Relaxed surfaces of Ba4Cs2Au21Ag2 (C2/m)

Miller indices refer to the conventional cell with roughly a = 9.9 Å, b = 5.7 Å, c = 24.6 Å, beta = 97.5°. A slab's termination, or an adsorbate's site, needn't be the most stable one. Unless it was free, the lattice is the bulk crystal's, which may come from another functional.

A (001) slab (2 Ag, 21 Au, 4 Ba and 2 Cs atoms), relaxed in r2SCAN+rVV10 with the first 21 atoms held:
29
Lattice="5.7082 0 0 -2.8501 4.9458 0 0 0 39.1621" pbc="T T F"
Ba 0.046 3.272 12.583
Au 2.895 1.626 12.713
Au -2.802 4.918 12.716
Au 1.476 0.797 15.001
Ag 4.329 0.797 14.989
Au 2.904 3.269 15.001
Au 2.921 1.611 17.278
Ba 0.054 3.267 17.324
Au -2.811 4.923 17.278
Au 1.483 0.792 19.581
Au 4.338 0.792 19.581
Au 2.912 3.265 19.581
Ba 0.062 3.263 21.838
Au 2.928 1.607 21.885
Au -2.804 4.919 21.884
Au 1.491 0.787 24.162
Ag 4.346 0.787 24.174
Au 2.921 3.261 24.162
Au 2.919 1.612 26.446
Au -2.778 4.904 26.449
Ba 0.071 3.258 26.579
Cs 0.044 3.274 8.097
Au 1.47 0.8 10.386
Au 4.325 0.8 10.413
Au 2.899 3.273 10.386
Au 4.35 0.785 28.75
Au 1.497 0.784 28.776
Au 2.926 3.257 28.776
Cs 0.073 3.257 31.065
